Relaxed structures from a DFT study of interstitial H near the interface of pseudomorphic Al0.5Ga0.5N on GaN(0001)

They can include metastable forms and reference structures, such as a clean host or a free molecule. Learned potentials proposed many of the starting structures, and made any amorphous part.

A periodic cell (Al40Ga120HN160, net moment 1 μB), relaxed in r2SCAN:
321
Lattice="12.7344 0 0 0 11.0283 0 0 0 25.6158" pbc="T T T"
N 0.002 1.839 0.72
N 3.183 1.837 0.675
N 6.369 1.84 0.722
N 9.549 1.837 0.675
N 1.591 4.595 0.674
N 4.779 4.598 0.72
N 7.957 4.596 0.675
N 11.144 4.597 0.72
N -0.001 7.354 0.674
N 3.187 7.355 0.721
N 6.366 7.352 0.677
N 9.552 7.355 0.721
N 1.595 10.112 0.721
N 4.774 10.109 0.677
N 7.961 10.111 0.723
N 11.14 10.11 0.675
Ga 1.598 0.924 1.345
Ga 4.771 0.917 1.333
Ga 7.964 0.923 1.345
Ga 11.137 0.918 1.332
Ga 0.006 3.679 1.34
Ga 3.181 3.673 1.328
Ga 6.373 3.68 1.345
Ga 9.544 3.673 1.328
Ga 1.588 6.432 1.328
Ga 4.781 6.437 1.345
Ga 7.954 6.431 1.333
Ga 11.148 6.438 1.34
Ga 3.189 9.194 1.345
Ga 6.362 9.188 1.333
Ga 9.556 9.194 1.345
Ga 12.729 9.191 1.328
N 1.594 0.923 3.299
N 4.774 0.917 3.292
N 7.96 0.92 3.3
N 11.141 0.921 3.292
N 0.002 3.678 3.293
N 3.187 3.673 3.285
N 6.369 3.677 3.299
N 9.544 3.673 3.285
N 1.591 6.434 3.286
N 4.777 6.435 3.3
N 7.958 6.433 3.293
N 11.144 6.436 3.293
N 3.185 9.192 3.3
N 6.365 9.189 3.293
N 9.553 9.192 3.3
N 12.733 9.197 3.285
Ga -0.001 1.841 3.928
Ga 3.186 1.839 3.93
Ga 6.367 1.838 3.928
Ga 9.551 1.839 3.93
Ga 1.597 4.595 3.917
Ga 4.775 4.595 3.927
Ga 7.96 4.596 3.93
Ga 11.138 4.594 3.913
Ga 0.001 7.359 3.917
Ga 3.182 7.352 3.928
Ga 6.368 7.353 3.932
Ga 9.552 7.352 3.928
Ga 1.591 10.112 3.927
Ga 4.777 10.11 3.932
Ga 7.958 10.109 3.928
Ga 11.144 10.113 3.931
N 0 1.843 5.888
N 3.188 1.836 5.888
N 6.367 1.838 5.886
N 9.548 1.836 5.888
N 1.614 4.584 5.865
N 4.779 4.596 5.886
N 7.955 4.596 5.888
N 11.12 4.583 5.862
N 0.001 7.38 5.865
N 3.181 7.352 5.888
N 6.368 7.352 5.889
N 9.553 7.351 5.888
N 1.594 10.115 5.886
N 4.776 10.108 5.889
N 7.958 10.107 5.887
N 11.141 10.116 5.888
Ga 1.592 0.924 6.522
Ga 4.777 0.917 6.521
Ga 7.957 0.917 6.521
Ga 11.142 0.924 6.522
Ga -0.001 3.687 6.517
Ga 3.192 3.673 6.519
Ga 6.367 3.676 6.521
Ga 9.543 3.673 6.519
Ga 1.584 6.43 6.517
Ga 4.774 6.433 6.521
Ga 7.96 6.434 6.522
Ga 11.15 6.429 6.517
Ga 0 9.202 6.519
Ga 3.182 9.19 6.521
Ga 6.367 9.19 6.522
Ga 9.551 9.19 6.521
H 12.732 5.514 7.359
N 1.593 0.916 8.481
N 4.776 0.921 8.478
N 7.957 0.921 8.481
N 11.14 0.916 8.479
N -0.001 3.656 8.501
N 3.184 3.676 8.477
N 6.367 3.677 8.481
N 9.55 3.676 8.477
N 1.609 6.444 8.498
N 4.778 6.434 8.481
N 7.956 6.434 8.479
N 11.125 6.444 8.501
N 0 9.191 8.478
N 3.187 9.193 8.481
N 6.367 9.192 8.479
N 9.546 9.193 8.481
Ga 3.185 1.839 9.113
Ga 6.366 1.84 9.115
Ga 9.551 1.839 9.113
Ga 12.733 1.821 9.123
Ga 1.597 4.594 9.121
Ga 4.774 4.596 9.115
Ga 7.959 4.597 9.113
Ga 11.137 4.592 9.124
Ga 0.001 7.358 9.121
Ga 3.197 7.36 9.123
Ga 6.368 7.354 9.113
Ga 9.535 7.36 9.123
Ga 1.593 10.107 9.115
Ga 4.778 10.114 9.113
Ga 7.956 10.112 9.115
Ga 11.141 10.108 9.113
N 3.185 1.84 11.069
N 6.364 1.838 11.074
N 9.553 1.84 11.069
N 12.732 1.833 11.081
N 1.595 4.596 11.074
N 4.773 4.595 11.075
N 7.961 4.597 11.069
N 11.139 4.594 11.08
N 0.002 7.355 11.074
N 3.185 7.353 11.081
N 6.369 7.354 11.069
N 9.544 7.354 11.081
N 1.59 10.107 11.075
N 4.778 10.112 11.069
N 7.956 10.11 11.075
N 11.144 10.11 11.069
Ga 1.595 0.919 11.704
Ga 4.774 0.919 11.713
Ga 7.959 0.921 11.702
Ga 11.138 0.917 11.715
Ga 0.001 3.675 11.703
Ga 3.183 3.675 11.715
Ga 6.368 3.678 11.702
Ga 9.547 3.675 11.715
Ga 1.591 6.434 11.714
Ga 4.778 6.434 11.705
Ga 7.955 6.432 11.715
Ga 11.142 6.436 11.703
Ga 3.186 9.194 11.705
Ga 6.365 9.19 11.713
Ga 9.55 9.194 11.705
Ga 12.732 9.191 11.715
N 1.624 0.938 13.657
N 4.744 0.902 13.679
N 7.99 0.939 13.655
N 11.111 0.901 13.681
N 0.032 3.695 13.656
N 3.153 3.659 13.681
N 6.399 3.695 13.655
N 9.519 3.659 13.681
N 1.561 6.416 13.68
N 7.927 6.416 13.681
N 4.808 6.452 13.657
N 11.174 6.453 13.656
N 3.215 9.21 13.657
N 6.336 9.173 13.68
N 9.582 9.21 13.658
N 12.703 9.174 13.681
Ga 0.001 1.839 14.273
Al 3.184 1.839 14.262
Ga 6.369 1.84 14.273
Al 9.55 1.839 14.262
Al 1.592 4.596 14.261
Ga 4.777 4.596 14.274
Al 7.959 4.596 14.262
Ga 11.144 4.597 14.273
Al 0 7.353 14.261
Ga 3.185 7.354 14.273
Al 6.367 7.353 14.262
Ga 9.552 7.354 14.273
Ga 1.593 10.111 14.275
Al 4.776 10.111 14.261
Ga 7.96 10.111 14.274
Al 11.143 10.11 14.263
N 3.151 1.82 16.157
N 9.518 1.82 16.157
N 0.03 1.856 16.232
N 6.397 1.856 16.231
N 1.559 4.577 16.156
N 4.805 4.613 16.232
N 7.926 4.577 16.157
N 11.172 4.613 16.231
N 6.334 7.334 16.157
N 12.701 7.334 16.156
N 3.213 7.37 16.232
N 9.58 7.37 16.232
N 1.622 10.127 16.232
N 4.743 10.091 16.156
N 7.989 10.128 16.232
N 11.11 10.091 16.157
Al 1.596 0.923 16.797
Ga 4.768 0.915 16.801
Al 7.963 0.923 16.797
Ga 11.135 0.915 16.801
Al 0.004 3.68 16.796
Ga 3.176 3.672 16.801
Al 6.372 3.68 16.797
Ga 9.543 3.672 16.801
Ga 1.584 6.429 16.801
Al 4.78 6.437 16.797
Ga 7.951 6.429 16.801
Al 11.147 6.437 16.796
Al 3.188 9.194 16.797
Ga 6.359 9.187 16.802
Al 9.555 9.194 16.797
Ga 12.726 9.186 16.802
N 1.627 0.94 18.69
N 7.994 0.94 18.69
N 0.035 3.697 18.69
N 6.402 3.697 18.69
N 4.811 6.455 18.69
N 11.178 6.455 18.69
N 3.219 9.212 18.69
N 9.586 9.211 18.69
N 4.744 0.901 18.76
N 11.111 0.901 18.76
N 3.152 3.659 18.76
N 9.519 3.659 18.76
N 1.56 6.416 18.76
N 7.927 6.416 18.76
N 6.335 9.173 18.76
N 12.703 9.172 18.76
Ga 0.008 1.843 19.33
Al 3.179 1.836 19.329
Ga 6.375 1.843 19.33
Al 9.546 1.836 19.329
Al 1.588 4.593 19.329
Ga 4.783 4.601 19.33
Al 7.955 4.593 19.329
Ga 11.15 4.601 19.33
Ga 3.192 7.358 19.33
Al 6.363 7.351 19.329
Ga 9.559 7.358 19.33
Al 12.73 7.351 19.329
Ga 1.6 10.115 19.33
Al 4.771 10.108 19.329
Ga 7.967 10.115 19.33
Al 11.138 10.107 19.329
N 3.149 1.818 21.221
N 9.515 1.818 21.221
N 1.557 4.575 21.221
N 7.924 4.576 21.221
N 6.332 7.333 21.221
N 12.699 7.333 21.221
N 4.74 10.09 21.221
N 11.107 10.09 21.221
N 0.032 1.857 21.291
N 6.399 1.857 21.291
N 4.807 4.614 21.291
N 11.174 4.614 21.291
N 3.215 7.371 21.291
N 9.582 7.371 21.291
N 1.624 10.128 21.291
N 7.99 10.128 21.291
Al 1.597 0.923 21.861
Ga 4.767 0.915 21.86
Al 7.963 0.923 21.861
Ga 11.134 0.915 21.86
Al 0.005 3.68 21.861
Ga 3.175 3.672 21.86
Al 6.372 3.68 21.861
Ga 9.542 3.672 21.86
Ga 1.583 6.429 21.86
Al 4.78 6.437 21.861
Ga 7.95 6.429 21.86
Al 11.147 6.437 21.861
Al 3.189 9.194 21.861
Ga 6.359 9.186 21.861
Al 9.555 9.194 21.861
Ga 12.726 9.186 21.86
N 1.628 0.941 23.755
N 4.742 0.9 23.819
N 7.995 0.941 23.756
N 11.108 0.9 23.817
N 0.036 3.698 23.755
N 3.15 3.657 23.818
N 6.404 3.698 23.755
N 9.516 3.657 23.818
N 1.558 6.415 23.818
N 7.925 6.415 23.818
N 4.812 6.455 23.755
N 11.179 6.455 23.755
N 3.22 9.212 23.755
N 6.333 9.171 23.819
N 9.587 9.212 23.755
N 12.7 9.172 23.818
Ga 0.005 1.841 24.385
Al 3.182 1.837 24.393
Ga 6.373 1.842 24.386
Al 9.548 1.837 24.393
Al 1.59 4.594 24.392
Ga 4.782 4.599 24.385
Al 7.956 4.595 24.393
Ga 11.148 4.599 24.384
Ga 3.19 7.357 24.385
Al 6.365 7.352 24.395
Ga 9.556 7.357 24.385
Al 12.732 7.352 24.393
Ga 1.598 10.114 24.385
Al 4.773 10.108 24.395
Ga 7.964 10.113 24.387
Al 11.14 10.109 24.393

A periodic cell (Al40Ga120HN160, charge +1), relaxed in r2SCAN:
321
Lattice="12.7344 0 0 0 11.0283 0 0 0 25.6158" pbc="T T T"
N 0.002 1.837 0.724
N 3.184 1.836 0.673
N 6.369 1.839 0.72
N 9.548 1.836 0.673
N 1.591 4.594 0.678
N 4.779 4.596 0.72
N 7.957 4.595 0.674
N 11.144 4.596 0.724
N 3.187 7.353 0.721
N 6.366 7.351 0.675
N 9.552 7.353 0.721
N 12.733 7.351 0.675
N 1.594 10.107 0.72
N 4.774 10.108 0.675
N 7.961 10.11 0.721
N 11.141 10.105 0.675
Ga 1.602 0.918 1.33
Ga 4.772 0.915 1.324
Ga 7.963 0.921 1.337
Ga 11.134 0.912 1.318
Ga 0.005 3.678 1.335
Ga 3.182 3.672 1.321
Ga 6.373 3.679 1.337
Ga 9.543 3.672 1.321
Ga 1.588 6.432 1.323
Ga 4.782 6.436 1.337
Ga 7.953 6.43 1.325
Ga 11.147 6.438 1.335
Ga 3.191 9.192 1.337
Ga 6.362 9.187 1.325
Ga 9.555 9.192 1.337
Ga 12.729 9.186 1.325
N 1.601 0.912 3.29
N 4.775 0.916 3.288
N 7.96 0.918 3.296
N 11.134 0.91 3.283
N 0.002 3.672 3.304
N 3.187 3.672 3.285
N 6.369 3.676 3.296
N 9.544 3.672 3.285
N 1.591 6.434 3.288
N 4.778 6.433 3.296
N 7.957 6.431 3.289
N 11.144 6.436 3.296
N 3.188 9.188 3.296
N 6.365 9.187 3.289
N 9.551 9.188 3.296
N 12.733 9.186 3.291
Ga -0.001 1.816 3.883
Ga 3.189 1.836 3.917
Ga 6.367 1.836 3.917
Ga 9.548 1.836 3.917
Ga 1.604 4.598 3.902
Ga 4.778 4.594 3.917
Ga 7.957 4.595 3.921
Ga 11.131 4.597 3.898
Ga 0.001 7.35 3.923
Ga 3.187 7.351 3.917
Ga 6.368 7.352 3.923
Ga 9.546 7.351 3.917
Ga 1.594 10.102 3.916
Ga 4.778 10.108 3.921
Ga 7.957 10.107 3.918
Ga 11.141 10.103 3.919
N 0 1.797 5.858
N 3.186 1.837 5.881
N 6.367 1.837 5.881
N 9.55 1.837 5.881
N 1.596 4.588 5.875
N 4.775 4.595 5.881
N 7.959 4.595 5.883
N 11.139 4.588 5.873
N 0 7.345 5.89
N 3.185 7.348 5.883
N 9.549 7.348 5.883
N 6.367 7.352 5.884
N 1.593 10.102 5.881
N 4.776 10.108 5.883
N 7.958 10.108 5.881
N 11.142 10.102 5.883
Ga 0 3.626 6.349
Ga 1.604 0.907 6.498
Ga 4.78 0.916 6.511
Ga 7.954 0.916 6.511
Ga 11.13 0.908 6.498
Ga 3.192 3.672 6.508
Ga 6.367 3.674 6.51
Ga 9.543 3.673 6.508
Ga 1.599 6.433 6.507
Ga 4.779 6.432 6.514
Ga 7.956 6.433 6.514
Ga 11.135 6.433 6.507
Ga 0 9.187 6.512
Ga 3.187 9.188 6.51
Ga 6.367 9.19 6.513
Ga 9.546 9.188 6.51
H 0 4.779 8.075
N -0.001 3.814 8.435
N 1.589 0.947 8.465
N 4.777 0.919 8.47
N 7.957 0.919 8.473
N 11.145 0.947 8.463
N 3.211 3.671 8.471
N 6.367 3.674 8.471
N 9.524 3.671 8.471
N 1.592 6.424 8.479
N 4.774 6.438 8.476
N 7.96 6.439 8.474
N 11.141 6.424 8.482
N 0 9.195 8.473
N 3.18 9.202 8.472
N 6.367 9.193 8.471
N 9.553 9.202 8.472
Ga -0.001 1.78 9.122
Ga 3.202 1.838 9.115
Ga 6.366 1.838 9.112
Ga 9.534 1.838 9.115
Ga 4.798 4.603 9.115
Ga 7.936 4.604 9.113
Ga 0.001 7.362 9.122
Ga 3.189 7.368 9.112
Ga 6.368 7.361 9.11
Ga 9.543 7.368 9.112
Ga 1.592 10.112 9.11
Ga 4.781 10.113 9.109
Ga 7.954 10.112 9.112
Ga 11.142 10.114 9.108
Ga 1.727 4.623 9.188
Ga 11.008 4.622 9.191
N 12.732 1.868 11.045
N 3.188 1.849 11.064
N 6.365 1.844 11.069
N 9.55 1.848 11.064
N 1.607 4.606 11.096
N 4.774 4.602 11.071
N 7.96 4.604 11.065
N 11.127 4.603 11.102
N 0.002 7.362 11.07
N 3.18 7.361 11.068
N 6.369 7.36 11.063
N 9.549 7.361 11.068
N 1.587 10.124 11.064
N 4.778 10.117 11.062
N 7.956 10.115 11.068
N 11.147 10.127 11.059
Ga 1.599 0.933 11.703
Ga 4.777 0.921 11.715
Ga 7.956 0.923 11.704
Ga 11.134 0.93 11.713
Ga 0.001 3.696 11.714
Ga 3.201 3.675 11.738
Ga 6.368 3.683 11.707
Ga 9.529 3.675 11.737
Ga 4.778 6.444 11.704
Ga 7.955 6.442 11.715
Ga 1.594 6.455 11.73
Ga 11.14 6.457 11.719
Ga 3.186 9.203 11.702
Ga 6.365 9.195 11.713
Ga 9.551 9.203 11.702
Ga 12.732 9.203 11.714
N 1.62 0.949 13.646
N 3.214 9.218 13.65
N 9.584 9.218 13.65
N 4.744 0.908 13.675
N 7.991 0.945 13.652
N 11.114 0.912 13.67
N 0.032 3.704 13.653
N 3.155 3.664 13.687
N 6.399 3.702 13.654
N 9.517 3.664 13.687
N 1.561 6.425 13.683
N 7.929 6.423 13.676
N 4.806 6.459 13.653
N 11.174 6.461 13.66
N 6.336 9.179 13.675
N 12.703 9.181 13.674
Ga 0.002 1.848 14.281
Al 3.185 1.843 14.267
Ga 6.369 1.846 14.278
Al 9.55 1.843 14.268
Al 1.594 4.604 14.269
Ga 4.78 4.606 14.282
Al 7.956 4.604 14.269
Ga 11.142 4.605 14.282
Al 0 7.363 14.269
Ga 3.188 7.363 14.28
Al 6.367 7.36 14.263
Ga 9.55 7.363 14.28
Ga 1.593 10.119 14.275
Al 4.776 10.116 14.263
Ga 7.96 10.117 14.276
Al 11.143 10.118 14.262
N 3.15 1.824 16.156
N 9.518 1.824 16.157
N 0.03 1.862 16.231
N 6.397 1.861 16.231
N 1.558 4.582 16.157
N 4.805 4.619 16.233
N 7.925 4.582 16.158
N 11.172 4.619 16.232
N 6.334 7.339 16.154
N 12.701 7.341 16.158
N 3.214 7.376 16.231
N 9.58 7.376 16.231
N 1.621 10.134 16.228
N 4.742 10.096 16.154
N 7.989 10.132 16.229
N 11.11 10.098 16.153
Al 1.596 0.928 16.802
Ga 4.768 0.919 16.805
Al 7.963 0.927 16.8
Ga 11.134 0.92 16.807
Al 0.005 3.685 16.803
Ga 3.176 3.677 16.806
Al 6.372 3.684 16.802
Ga 9.542 3.677 16.806
Ga 1.584 6.435 16.806
Al 4.78 6.443 16.801
Ga 7.95 6.435 16.806
Al 11.147 6.443 16.801
Al 3.188 9.2 16.8
Ga 6.359 9.191 16.804
Al 9.555 9.2 16.8
Ga 12.726 9.193 16.805
N 1.626 0.944 18.692
N 7.994 0.944 18.691
N 0.035 3.701 18.692
N 6.402 3.701 18.692
N 4.81 6.458 18.692
N 11.177 6.458 18.691
N 3.218 9.215 18.69
N 9.586 9.216 18.69
N 4.743 0.905 18.76
N 11.111 0.905 18.761
N 3.151 3.662 18.761
N 9.519 3.662 18.761
N 1.56 6.419 18.761
N 7.927 6.419 18.761
N 6.335 9.176 18.76
N 12.702 9.177 18.76
Ga 0.008 1.847 19.334
Al 3.179 1.839 19.332
Ga 6.375 1.846 19.333
Al 9.546 1.839 19.332
Al 1.587 4.597 19.332
Ga 4.783 4.604 19.333
Al 7.954 4.597 19.332
Ga 11.15 4.604 19.334
Ga 3.191 7.361 19.333
Al 6.363 7.354 19.332
Ga 9.559 7.361 19.333
Al 12.73 7.354 19.332
Ga 1.6 10.118 19.333
Al 4.771 10.111 19.331
Ga 7.967 10.118 19.332
Al 11.138 10.111 19.332
N 3.148 1.82 21.223
N 9.516 1.82 21.223
N 1.556 4.577 21.223
N 7.924 4.577 21.222
N 6.332 7.335 21.222
N 12.699 7.334 21.222
N 4.74 10.091 21.222
N 11.107 10.091 21.223
N 0.032 1.859 21.294
N 6.399 1.859 21.292
N 4.807 4.616 21.292
N 11.174 4.616 21.293
N 3.215 7.373 21.292
N 9.582 7.373 21.292
N 1.623 10.13 21.293
N 7.99 10.13 21.292
Al 1.597 0.924 21.862
Ga 4.767 0.916 21.859
Al 7.963 0.924 21.861
Ga 11.134 0.916 21.86
Al 0.005 3.681 21.862
Ga 3.175 3.674 21.86
Al 6.372 3.681 21.861
Ga 9.542 3.674 21.86
Ga 1.583 6.431 21.86
Al 4.78 6.439 21.861
Ga 7.95 6.431 21.86
Al 11.147 6.438 21.862
Al 3.189 9.195 21.861
Ga 6.359 9.188 21.86
Al 9.555 9.195 21.861
Ga 12.726 9.188 21.86
N 1.628 0.941 23.757
N 4.742 0.9 23.819
N 7.995 0.941 23.756
N 11.109 0.9 23.82
N 0.036 3.698 23.758
N 3.15 3.658 23.82
N 6.404 3.698 23.756
N 9.517 3.658 23.82
N 1.558 6.414 23.82
N 7.925 6.415 23.819
N 4.812 6.455 23.756
N 11.179 6.455 23.757
N 3.22 9.212 23.756
N 6.333 9.171 23.819
N 9.587 9.212 23.756
N 12.7 9.171 23.819
Ga 0.005 1.841 24.382
Al 3.182 1.837 24.389
Ga 6.373 1.842 24.381
Al 9.547 1.837 24.389
Al 1.59 4.595 24.391
Ga 4.782 4.599 24.381
Al 7.956 4.595 24.39
Ga 11.148 4.599 24.383
Ga 3.19 7.356 24.382
Al 6.365 7.352 24.391
Ga 9.555 7.356 24.382
Al 12.732 7.352 24.39
Ga 1.597 10.112 24.381
Al 4.774 10.108 24.39
Ga 7.964 10.113 24.382
Al 11.14 10.107 24.39

A periodic cell (Al40Ga120HN160, net moment 1 μB), relaxed in r2SCAN:
321
Lattice="12.7344 0 0 0 11.0283 0 0 0 25.6158" pbc="T T T"
N 0.001 1.832 0.714
N 3.18 1.835 0.672
N 6.365 1.838 0.717
N 9.545 1.827 0.665
N 1.59 4.594 0.671
N 4.772 4.596 0.718
N 7.946 4.596 0.665
N 11.139 4.593 0.723
N 3.181 7.351 0.719
N 6.36 7.35 0.671
N 9.545 7.355 0.713
N 12.732 7.351 0.67
N 1.592 10.107 0.719
N 4.77 10.107 0.672
N 7.956 10.108 0.716
N 11.139 10.105 0.671
Ga 1.598 0.918 1.339
Ga 4.767 0.913 1.328
Ga 7.958 0.918 1.336
Ga 11.136 0.911 1.322
Ga 0.011 3.67 1.32
Ga 3.177 3.67 1.327
Ga 6.364 3.677 1.336
Ga 9.527 3.663 1.292
Ga 1.584 6.428 1.329
Ga 4.776 6.435 1.34
Ga 7.947 6.432 1.322
Ga 11.143 6.446 1.32
Ga 3.187 9.191 1.341
Ga 6.357 9.186 1.327
Ga 9.552 9.194 1.337
Ga 12.728 9.187 1.326
N 1.594 0.916 3.296
N 4.772 0.916 3.288
N 7.956 0.917 3.293
N 11.14 0.915 3.285
N 3.177 3.672 3.289
N 6.361 3.676 3.293
N 9.513 3.655 3.263
N 12.731 3.668 3.285
N 1.582 6.427 3.293
N 4.772 6.433 3.295
N 7.952 6.433 3.285
N 11.134 6.433 3.285
N 3.184 9.187 3.296
N 6.362 9.188 3.287
N 9.55 9.191 3.294
N 12.729 9.186 3.289
Ga 11.098 4.569 3.769
Ga 0 1.827 3.919
Ga 3.185 1.834 3.93
Ga 6.363 1.837 3.922
Ga 9.548 1.823 3.914
Ga 1.593 4.588 3.924
Ga 4.769 4.596 3.923
Ga 7.943 4.601 3.914
Ga 3.178 7.349 3.927
Ga 6.36 7.355 3.927
Ga 9.54 7.356 3.918
Ga 12.729 7.356 3.924
Ga 1.592 10.104 3.923
Ga 4.774 10.108 3.929
Ga 7.952 10.107 3.921
Ga 11.14 10.106 3.928
H 12.111 5.156 5.497
N 11.268 4.666 5.836
N 0.012 1.805 5.883
N 3.189 1.838 5.888
N 6.374 1.847 5.882
N 9.575 1.855 5.877
N 1.584 4.585 5.894
N 4.784 4.6 5.882
N 7.984 4.609 5.876
N 3.177 7.346 5.887
N 12.72 7.345 5.894
N 6.362 7.357 5.885
N 9.525 7.376 5.882
N 1.598 10.098 5.882
N 4.776 10.111 5.886
N 7.955 10.124 5.881
N 11.142 10.107 5.887
Ga 1.615 0.895 6.528
Ga 4.783 0.92 6.524
Ga 7.958 0.926 6.523
Ga 11.151 0.907 6.532
Ga 9.501 3.649 6.538
Ga 3.202 3.675 6.525
Ga 6.369 3.68 6.523
Ga 1.595 6.434 6.54
Ga 4.773 6.436 6.526
Ga 7.945 6.449 6.531
Ga 0.007 9.198 6.527
Ga 3.19 9.184 6.526
Ga 6.366 9.197 6.525
Ga 9.537 9.217 6.529
Ga 0.09 3.568 6.603
Ga 11.091 6.562 6.603
N 1.6 0.918 8.485
N 4.785 0.923 8.479
N 7.97 0.93 8.478
N 11.152 0.92 8.483
N 0.013 3.666 8.516
N 3.193 3.678 8.481
N 6.381 3.682 8.478
N 9.576 3.691 8.461
N 1.594 6.433 8.489
N 4.779 6.436 8.483
N 7.962 6.44 8.482
N 11.139 6.447 8.516
N 0.005 9.192 8.482
N 3.189 9.19 8.483
N 6.373 9.196 8.48
N 9.553 9.196 8.485
Ga 0.009 1.818 9.147
Ga 3.194 1.84 9.121
Ga 6.373 1.843 9.12
Ga 9.564 1.839 9.121
Ga 1.614 4.601 9.136
Ga 4.784 4.598 9.122
Ga 7.966 4.606 9.121
Ga 11.156 4.602 9.134
Ga 0.015 7.364 9.137
Ga 3.189 7.355 9.126
Ga 6.367 7.36 9.121
Ga 9.536 7.367 9.147
Ga 1.6 10.107 9.126
Ga 4.781 10.114 9.119
Ga 7.959 10.118 9.123
Ga 11.148 10.109 9.125
N 0.003 1.835 11.093
N 3.19 1.841 11.075
N 6.37 1.841 11.077
N 9.559 1.846 11.071
N 1.601 4.599 11.083
N 4.779 4.596 11.079
N 7.97 4.599 11.07
N 11.146 4.597 11.082
N 0.007 7.357 11.084
N 3.185 7.353 11.082
N 6.373 7.357 11.075
N 9.548 7.356 11.093
N 1.593 10.109 11.082
N 4.781 10.113 11.073
N 7.96 10.114 11.08
N 11.148 10.113 11.077
Ga 1.602 0.919 11.715
Ga 4.779 0.92 11.719
Ga 7.964 0.925 11.708
Ga 11.143 0.919 11.726
Ga 0.008 3.678 11.715
Ga 3.19 3.675 11.723
Ga 6.374 3.679 11.708
Ga 9.554 3.678 11.724
Ga 1.596 6.435 11.727
Ga 4.781 6.436 11.71
Ga 7.957 6.434 11.725
Ga 11.147 6.439 11.715
Ga 0.002 9.194 11.726
Ga 3.19 9.193 11.71
Ga 6.368 9.193 11.72
Ga 9.554 9.199 11.716
N 1.629 0.939 13.666
N 4.749 0.903 13.685
N 7.995 0.941 13.661
N 11.114 0.903 13.689
N 0.036 3.696 13.665
N 3.157 3.659 13.688
N 6.404 3.697 13.66
N 9.524 3.66 13.687
N 1.564 6.417 13.69
N 7.93 6.416 13.688
N 4.811 6.453 13.662
N 11.178 6.453 13.665
N 3.219 9.21 13.663
N 6.34 9.174 13.686
N 9.586 9.212 13.666
N 12.706 9.175 13.69
Ga 0.006 1.84 14.28
Al 3.189 1.84 14.268
Ga 6.372 1.841 14.278
Al 9.554 1.84 14.269
Al 1.597 4.597 14.269
Ga 4.782 4.598 14.279
Al 7.962 4.597 14.269
Ga 11.148 4.598 14.282
Al 0.004 7.354 14.27
Ga 3.189 7.355 14.28
Al 6.37 7.355 14.268
Ga 9.555 7.355 14.28
Ga 1.598 10.111 14.281
Al 4.779 10.111 14.267
Ga 7.963 10.113 14.279
Al 11.146 10.111 14.271
N 3.153 1.82 16.162
N 9.52 1.821 16.163
N 0.032 1.856 16.238
N 6.399 1.857 16.236
N 1.561 4.577 16.163
N 4.808 4.614 16.237
N 7.928 4.577 16.162
N 11.174 4.613 16.239
N 6.336 7.334 16.162
N 12.703 7.334 16.163
N 3.216 7.371 16.238
N 9.582 7.371 16.238
N 1.624 10.127 16.239
N 4.744 10.091 16.161
N 7.99 10.128 16.237
N 11.112 10.091 16.164
Al 1.599 0.923 16.801
Ga 4.77 0.915 16.804
Al 7.965 0.923 16.8
Ga 11.137 0.916 16.805
Al 0.007 3.68 16.801
Ga 3.178 3.672 16.805
Al 6.373 3.68 16.8
Ga 9.545 3.673 16.806
Ga 1.586 6.429 16.805
Al 4.782 6.437 16.8
Ga 7.953 6.43 16.805
Al 11.149 6.437 16.801
Al 3.19 9.194 16.8
Ga 6.361 9.187 16.804
Al 9.556 9.194 16.8
Ga 12.729 9.187 16.805
N 1.628 0.94 18.694
N 7.995 0.94 18.693
N 0.036 3.697 18.694
N 6.403 3.697 18.693
N 4.811 6.454 18.693
N 11.178 6.454 18.694
N 3.22 9.211 18.693
N 9.586 9.211 18.693
N 4.744 0.901 18.763
N 11.111 0.901 18.764
N 3.152 3.658 18.763
N 9.52 3.658 18.764
N 1.561 6.415 18.764
N 7.928 6.415 18.764
N 6.336 9.172 18.763
N 12.703 9.172 18.764
Ga 0.009 1.843 19.331
Al 3.18 1.836 19.33
Ga 6.375 1.843 19.33
Al 9.547 1.836 19.33
Al 1.588 4.593 19.33
Ga 4.783 4.6 19.33
Al 7.955 4.593 19.33
Ga 11.151 4.6 19.331
Al 12.731 7.35 19.33
Ga 3.192 7.357 19.33
Al 6.363 7.35 19.329
Ga 9.559 7.357 19.331
Ga 1.6 10.114 19.331
Al 4.771 10.107 19.33
Ga 7.967 10.114 19.33
Al 11.139 10.107 19.329
N 3.148 1.817 21.221
N 9.514 1.817 21.222
N 1.556 4.574 21.222
N 7.922 4.574 21.222
N 6.33 7.332 21.221
N 12.698 7.331 21.222
N 4.739 10.088 21.221
N 11.107 10.088 21.221
N 0.031 1.856 21.292
N 6.397 1.856 21.291
N 4.806 4.613 21.291
N 11.173 4.613 21.293
N 3.214 7.37 21.291
N 9.582 7.37 21.292
N 1.623 10.127 21.291
N 7.989 10.127 21.29
Al 1.597 0.921 21.858
Ga 4.766 0.913 21.858
Al 7.961 0.921 21.857
Ga 11.133 0.913 21.855
Al 0.004 3.678 21.859
Ga 3.174 3.67 21.857
Al 6.369 3.678 21.857
Ga 9.541 3.67 21.857
Ga 1.583 6.428 21.857
Al 4.779 6.435 21.859
Ga 7.948 6.428 21.855
Al 11.146 6.436 21.859
Al 3.187 9.192 21.859
Ga 6.357 9.185 21.857
Al 9.554 9.193 21.858
Ga 12.725 9.185 21.857
N 1.628 0.938 23.753
N 4.739 0.898 23.816
N 7.991 0.938 23.751
N 11.107 0.897 23.814
N 0.034 3.696 23.755
N 3.147 3.655 23.816
N 6.399 3.695 23.751
N 9.513 3.655 23.818
N 1.556 6.412 23.816
N 7.921 6.414 23.814
N 4.809 6.453 23.753
N 11.177 6.453 23.755
N 3.218 9.21 23.754
N 6.33 9.169 23.816
N 9.585 9.211 23.752
N 12.699 9.169 23.816
Ga 0.004 1.836 24.377
Al 3.179 1.835 24.389
Ga 6.369 1.84 24.38
Al 9.545 1.831 24.382
Al 1.589 4.593 24.387
Ga 4.777 4.597 24.381
Al 7.95 4.594 24.383
Ga 11.146 4.597 24.379
Ga 3.187 7.354 24.383
Al 6.36 7.35 24.388
Ga 9.551 7.356 24.376
Al 12.732 7.35 24.387
Ga 1.596 10.111 24.382
Al 4.77 10.107 24.39
Ga 7.961 10.111 24.38
Al 11.138 10.105 24.387
